Relaxed point defects in InGaN2 (Pna21)

Each is one defect in a periodic cell, named by the atoms that it adds and removes. Nearby atoms may have rearranged, and its site needn't be the most stable one. Unless it was free, the lattice is the bulk crystal's, which may come from another functional.

In in place of one N atom (Ga16In17N31, charge -2), loosely relaxed in r2SCAN:
64
Lattice="-5.8017 -6.7409 5.4457 5.8017 -6.7409 5.4457 -5.8017 6.7409 5.4457" pbc="T T T"
In -0.678 -1.066 2.842
N -0.379 -4.118 4.697
N -3.279 0.709 4.686
N -3.499 -2.477 4.93
In -5.321 -5.97 5.03
N -0.642 -1.025 5.068
In 0.542 -5.886 5.494
In -2.402 -4.275 5.487
In 3.453 -4.19 5.474
Ga -5.382 -2.558 5.476
Ga 0.476 -2.557 5.477
Ga -2.524 -0.882 5.505
In -5.28 0.82 5.475
In -2.471 2.541 5.489
Ga -5.381 4.26 5.469
N -2.293 -7.536 7.424
N 3.148 -7.544 7.386
N 0.434 -2.618 7.399
N -5.501 -2.479 7.415
N -2.652 -0.755 7.428
N -5.444 3.994 7.391
In -5.179 -5.795 7.547
N 0.62 -5.788 7.643
N -2.118 -4.243 7.635
N 3.299 -4.2 7.644
N -5.218 0.958 7.63
N -2.395 2.427 7.628
In -0.602 -0.865 7.968
In 2.358 -9.348 8.214
In -3.451 -9.192 8.151
In -0.358 -7.621 8.205
Ga 2.489 -5.889 8.181
Ga -0.31 -4.178 8.212
In -3.487 -2.631 8.159
In -6.342 -0.738 8.216
Ga -3.372 0.851 8.222
Ga -6.245 2.476 8.203
Ga -2.945 -5.901 8.281
Ga -6.473 -3.961 8.271
N -0.427 -10.781 9.995
N -8.992 0.711 9.979
N -0.303 -4.112 10.148
N -0.666 -1.06 10.134
N -3.129 -5.983 10.245
N -6.293 -3.997 10.236
N -3.268 0.749 10.163
N -3.471 -9.15 10.318
N -0.54 -7.699 10.343
N -3.5 -2.438 10.315
N -9.296 -2.362 10.408
N -6.347 -0.907 10.356
In -5.282 -5.892 10.663
Ga -2.408 -7.62 10.92
In -2.317 -4.139 10.898
Ga -5.351 -2.484 10.925
Ga -2.459 -0.868 10.879
Ga -8.224 -0.809 10.929
N -2.506 -7.479 12.838
N -5.38 -2.671 12.836
N -5.251 -5.792 12.97
N -2.301 -4.307 13.046
Ga -3.343 -5.882 13.497
Ga -6.306 -4.204 13.516
In -3.466 -9.163 13.697

In in place of one N atom (Ga16In17N31, charge +3, atomic moments summing to 0.7 μB), loosely relaxed in r2SCAN:
64
Lattice="-5.8017 -6.7409 5.4457 5.8017 -6.7409 5.4457 -5.8017 6.7409 5.4457" pbc="T T T"
In -0.479 -0.843 2.749
N -0.374 -4.102 4.699
N -3.361 -2.42 4.722
N -3.275 0.723 4.724
N -0.557 -0.944 4.902
In -5.259 -5.924 5.452
In 0.579 -5.825 5.515
In -2.377 -4.189 5.476
In 3.379 -4.241 5.454
Ga 0.445 -2.52 5.477
Ga -2.429 -0.853 5.452
In -5.278 0.816 5.46
In -2.445 2.541 5.496
Ga -5.352 4.212 5.474
In -6 -2.585 6.649
N -2.634 -7.464 7.436
N 3.336 -7.399 7.393
N 0.393 -2.631 7.416
N -2.503 -0.735 7.402
N -5.421 4.111 7.42
N 0.424 -9.363 7.634
N -5.231 -5.751 7.638
N -5.195 0.978 7.624
N -8.057 2.329 7.575
N -2.344 2.427 7.643
N 0.57 -5.746 7.657
N 3.427 -4.356 7.661
N -2.351 -4.278 7.656
In 2.667 -9.295 7.944
In -0.633 -7.428 8.004
In -3.44 -9.286 8.225
Ga -3.369 -5.85 8.217
Ga 2.413 -5.935 8.244
Ga -0.453 -4.168 8.209
In -0.523 -0.873 8.193
Ga -3.332 0.831 8.18
Ga -6.219 2.543 8.202
In -3.445 -2.474 8.256
Ga -6.416 -4.493 8.429
In -6.378 -0.537 8.488
Ga 0.622 -9.225 9.684
N -3.264 -6.035 10.149
N -0.346 -4.117 10.145
N -3.269 0.72 10.122
N -0.36 -10.842 10.156
N -9.056 0.744 10.151
N -0.535 -7.761 10.328
N -6.182 -4.116 10.273
N -3.473 -9.179 10.382
N -9.283 -2.418 10.354
N -0.556 -0.95 10.354
N -3.46 -2.434 10.468
N -6.373 -0.933 10.57
Ga -2.462 -7.609 10.908
In -2.336 -4.256 10.858
Ga -2.412 -0.819 10.905
In -5.245 -5.96 10.956
Ga -5.323 -2.527 11.007
Ga -8.323 -0.853 10.952
N -2.451 -7.491 12.888
N -5.202 -5.835 13.099
In -3.431 -9.275 13.645
Ga -6.301 -4.339 13.574
Ga -3.339 -5.891 13.656

In in place of one N atom (Ga16In17N31, charge +1, atomic moments summing to 2.1 μB), loosely relaxed in r2SCAN:
64
Lattice="-5.8017 -6.7409 5.4457 5.8017 -6.7409 5.4457 -5.8017 6.7409 5.4457" pbc="T T T"
In -0.522 -0.905 2.757
N -0.375 -4.091 4.697
N -3.41 -2.409 4.728
N -3.291 0.711 4.714
N -0.565 -0.969 4.91
In -2.387 -4.179 5.449
In -5.29 -5.89 5.471
In 0.571 -5.847 5.474
In 3.447 -4.209 5.46
Ga 0.458 -2.529 5.491
Ga -2.439 -0.861 5.453
In -5.297 0.792 5.462
In -2.467 2.536 5.485
Ga -5.355 4.219 5.451
In -5.443 -2.585 7.275
N -2.627 -7.477 7.408
N 3.308 -7.444 7.414
N 0.394 -2.635 7.431
N -2.439 -0.699 7.404
N -5.414 4.11 7.394
N -5.249 -5.863 7.647
N 0.589 -5.789 7.613
N -2.254 -4.369 7.616
N 3.391 -4.386 7.633
N -5.203 1.037 7.618
N -8.088 2.383 7.625
N -2.373 2.431 7.621
In 2.436 -9.289 7.995
In -0.593 -7.52 7.988
In -3.438 -9.281 8.214
Ga 2.405 -5.951 8.223
Ga -3.365 -5.88 8.203
Ga -0.39 -4.232 8.2
In -0.44 -0.808 8.185
Ga -3.339 0.838 8.187
Ga -6.231 2.581 8.199
Ga -6.444 -4.537 8.378
In -3.062 -2.514 8.362
In -6.49 -0.488 8.383
N -0.399 -10.89 10.023
N -3.279 -6.015 10.132
N -0.353 -4.117 10.14
N -3.257 0.733 10.127
N -9.091 0.757 10.143
N -0.62 -7.644 10.165
N -6.233 -4.164 10.244
Ga 0.477 -9.216 10.267
N -9.29 -2.411 10.321
N -0.565 -0.943 10.343
N -3.467 -9.176 10.378
N -3.434 -2.442 10.484
N -6.402 -0.9 10.493
Ga -2.442 -7.596 10.89
In -5.258 -5.956 10.92
In -2.335 -4.274 10.923
Ga -5.367 -2.533 10.876
Ga -8.325 -0.841 10.933
Ga -2.421 -0.811 10.935
N -2.581 -7.429 12.841
N -5.441 -2.635 12.845
N -5.215 -5.775 13.049
Ga -6.298 -4.248 13.529
In -3.39 -9.272 13.609
Ga -3.391 -5.854 13.646

In in place of one N atom (Ga16In17N31, charge -1, atomic moments summing to 0.7 μB), loosely relaxed in r2SCAN:
64
Lattice="-5.8017 -6.7409 5.4457 5.8017 -6.7409 5.4457 -5.8017 6.7409 5.4457" pbc="T T T"
In -0.716 -1.048 2.852
N -0.375 -4.121 4.693
N -3.277 0.705 4.681
N -3.502 -2.476 4.928
N -0.636 -1.028 5.068
In 0.537 -5.892 5.487
In -2.397 -4.268 5.473
In 3.444 -4.195 5.455
Ga -5.38 -2.565 5.463
Ga 0.479 -2.566 5.474
Ga -2.524 -0.884 5.502
In -5.279 0.815 5.467
In -2.474 2.527 5.493
Ga -5.377 4.256 5.465
N 3.136 -7.554 7.382
N -2.372 -7.48 7.427
N 0.46 -2.627 7.398
N -5.489 -2.528 7.419
N -2.643 -0.746 7.423
N -5.445 4.035 7.4
In -5.172 -5.79 7.514
N 0.61 -5.791 7.64
N -2.104 -4.212 7.624
N 3.349 -4.241 7.635
N -5.22 0.962 7.622
N -8.105 2.439 7.607
N -2.394 2.431 7.627
In -0.594 -0.881 7.969
In 2.331 -9.349 8.21
In -3.447 -9.202 8.157
In -0.404 -7.609 8.197
Ga 2.474 -5.909 8.181
Ga -0.299 -4.175 8.215
In -3.462 -2.608 8.165
In -6.327 -0.744 8.211
Ga -3.372 0.854 8.219
Ga -6.245 2.492 8.2
Ga -2.928 -5.821 8.315
Ga -6.488 -3.914 8.329
N -0.431 -10.787 9.998
N -8.991 0.711 9.983
N -0.665 -1.067 10.133
N -3.134 -5.982 10.25
N -0.306 -4.116 10.152
N -6.275 -4.026 10.239
N -3.272 0.744 10.16
N -3.468 -9.149 10.319
N -0.54 -7.706 10.342
N -3.503 -2.439 10.317
In 0.479 -12.717 10.433
N -9.287 -2.375 10.401
N -6.354 -0.922 10.354
In -5.271 -5.914 10.707
Ga -2.403 -7.625 10.92
In -2.315 -4.132 10.912
Ga -5.346 -2.487 10.927
Ga -2.46 -0.869 10.876
Ga -8.231 -0.81 10.919
N -2.491 -7.488 12.839
N -5.416 -2.658 12.836
N -5.243 -5.795 12.989
Ga -3.325 -5.888 13.503
Ga -6.309 -4.206 13.519
In -3.444 -9.179 13.689
